Relaxed structures from a DFT study of Ti(cyclo[CCHCHCHCHCH]) adsorbed on Al-terminated γ-TiAl(110)

They can include metastable forms and reference structures, such as a clean host or a free molecule. Learned potentials proposed many of the starting structures, and made any amorphous part.

A slab (Al48C6H5Ti37), relaxed in rev-vdW-DF2 with the first 48 atoms held:
96
Lattice="12.1905 0 0 -4.0635 11.2331 0 0 0 25" pbc="T T F"
Al 0 1.404 6
Al 4.064 1.404 6
Al 8.127 1.404 6
Al 0 4.212 6
Al 4.064 4.212 6
Al 8.127 4.212 6
Al 0 7.021 6
Al 4.064 7.021 6
Al 8.127 7.021 6
Al 0 9.829 6
Al 4.064 9.829 6
Al 8.127 9.829 6
Ti 2.032 0 7.404
Ti 6.095 0 7.404
Ti 10.159 0 7.404
Ti 2.032 2.808 7.404
Ti 6.095 2.808 7.404
Ti 10.159 2.808 7.404
Ti -2.032 5.617 7.404
Ti 2.032 5.617 7.404
Ti 6.095 5.617 7.404
Ti -2.032 8.425 7.404
Ti 2.032 8.425 7.404
Ti 6.095 8.425 7.404
Al 0 1.404 8.808
Al 4.064 1.404 8.808
Al 8.127 1.404 8.808
Al 0 4.212 8.808
Al 4.064 4.212 8.808
Al 8.127 4.212 8.808
Al 0 7.021 8.808
Al 4.064 7.021 8.808
Al 8.127 7.021 8.808
Al 0 9.829 8.808
Al 4.064 9.829 8.808
Al 8.127 9.829 8.808
Ti 2.032 0 10.212
Ti 6.095 0 10.212
Ti 10.159 0 10.212
Ti 2.032 2.808 10.212
Ti 6.095 2.808 10.212
Ti 10.159 2.808 10.212
Ti -2.032 5.617 10.212
Ti 2.032 5.617 10.212
Ti 6.095 5.617 10.212
Ti -2.032 8.425 10.212
Ti 2.032 8.425 10.212
Ti 6.095 8.425 10.212
Al -0.023 1.385 11.616
Al 8.139 1.388 11.624
Al -0.019 4.237 11.616
Al 8.141 4.223 11.617
Al 0.007 7.026 11.638
Al 4.057 7.006 11.634
Al 8.131 7.029 11.631
Al 0.002 9.845 11.642
Al 4.06 9.828 11.635
Al 8.131 9.826 11.629
Al 4.07 1.412 11.663
Al 4.074 4.199 11.656
Ti 1.908 2.801 12.958
Ti 6.219 2.802 13.04
Ti 10.144 2.806 13.005
Ti -2.029 5.635 13.042
Ti 6.112 5.603 13.031
Ti 2.042 8.423 13.039
Ti 6.076 8.42 13.032
Ti -2.018 8.45 13.047
Ti 6.125 11.226 13.049
Ti 2.001 0.032 13.085
Ti 6.089 0.026 13.075
Ti 2.037 5.581 13.085
Al 8.126 7.027 14.347
Al 8.111 9.792 14.349
Al 4.086 1.448 14.434
Al 8.179 1.394 14.383
Al -0.057 4.244 14.388
Al 4.152 4.206 14.397
Al 8.163 4.226 14.369
Al -0.001 7.03 14.36
Al 4.069 7.011 14.361
Al 0.018 9.847 14.369
Al 4.073 9.833 14.359
Al -0.163 1.356 14.662
Ti 2.054 2.936 15.585
C 0.461 1.706 16.536
H 1.831 0.013 16.648
C 1.664 1.053 16.946
H -0.726 3.524 16.946
C 0.26 3.059 17.036
C 2.735 1.759 17.522
H 3.678 1.26 17.748
C 1.292 3.741 17.714
C 2.564 3.145 17.849
H 1.146 4.777 18.03
H 3.393 3.709 18.277

A slab (Al48C6H5Ti37), relaxed in rev-vdW-DF2 with the first 48 atoms held:
96
Lattice="12.1905 0 0 -4.0635 11.2331 0 0 0 25" pbc="T T F"
Al 0 1.404 6
Al 4.064 1.404 6
Al 8.127 1.404 6
Al 0 4.212 6
Al 4.064 4.212 6
Al 8.127 4.212 6
Al 0 7.021 6
Al 4.064 7.021 6
Al 8.127 7.021 6
Al 0 9.829 6
Al 4.064 9.829 6
Al 8.127 9.829 6
Ti 2.032 0 7.404
Ti 6.095 0 7.404
Ti 10.159 0 7.404
Ti 2.032 2.808 7.404
Ti 6.095 2.808 7.404
Ti 10.159 2.808 7.404
Ti -2.032 5.617 7.404
Ti 2.032 5.617 7.404
Ti 6.095 5.617 7.404
Ti -2.032 8.425 7.404
Ti 2.032 8.425 7.404
Ti 6.095 8.425 7.404
Al 0 1.404 8.808
Al 4.064 1.404 8.808
Al 8.127 1.404 8.808
Al 0 4.212 8.808
Al 4.064 4.212 8.808
Al 8.127 4.212 8.808
Al 0 7.021 8.808
Al 4.064 7.021 8.808
Al 8.127 7.021 8.808
Al 0 9.829 8.808
Al 4.064 9.829 8.808
Al 8.127 9.829 8.808
Ti 2.032 0 10.212
Ti 6.095 0 10.212
Ti 10.159 0 10.212
Ti 2.032 2.808 10.212
Ti 6.095 2.808 10.212
Ti 10.159 2.808 10.212
Ti -2.032 5.617 10.212
Ti 2.032 5.617 10.212
Ti 6.095 5.617 10.212
Ti -2.032 8.425 10.212
Ti 2.032 8.425 10.212
Ti 6.095 8.425 10.212
Al -0.012 1.397 11.588
Al 4.053 1.387 11.608
Al 4.064 4.203 11.64
Al 8.128 4.196 11.642
Al -0.017 4.254 11.603
Al -0.001 7.043 11.645
Al 4.069 7.018 11.627
Al 8.133 7.005 11.63
Al 4.059 9.846 11.626
Al 8.129 9.804 11.611
Al 8.132 1.377 11.658
Al 0.026 9.859 11.694
Ti 6.105 2.759 12.998
Ti 10.236 2.818 13
Ti 1.901 2.851 12.957
Ti 2.035 5.632 13.038
Ti 2.066 8.442 13.025
Ti 6.125 8.386 13.013
Ti -2.115 11.227 12.991
Ti 6.16 11.219 13.029
Ti 6.104 5.567 13.059
Ti 10.139 5.618 13.057
Ti -2.042 8.424 13.086
Ti 6.062 0.07 13.379
Al 3.77 1.546 14.299
Al 4.206 9.786 14.278
Al 0.008 1.412 14.358
Al 8.324 1.396 14.401
Al 8.138 4.139 14.386
Al 4.037 4.207 14.354
Al -0.003 4.25 14.353
Al 0.014 7.033 14.364
Al 4.067 7.013 14.36
Al 8.124 6.989 14.374
Al 8.127 9.81 14.361
Al -0.056 9.806 14.51
Ti 5.956 2.01 15.616
C 0.905 11.129 15.822
H 2.808 10.136 16.068
H 3.053 0.913 16.344
C 2.228 11.029 16.329
C 4.149 0.986 16.421
C 6.865 0.728 17.262
C 4.667 1.783 17.51
H 7.892 0.593 17.599
C 6.005 1.663 17.905
H 4.009 2.508 17.991
H 6.409 2.333 18.666
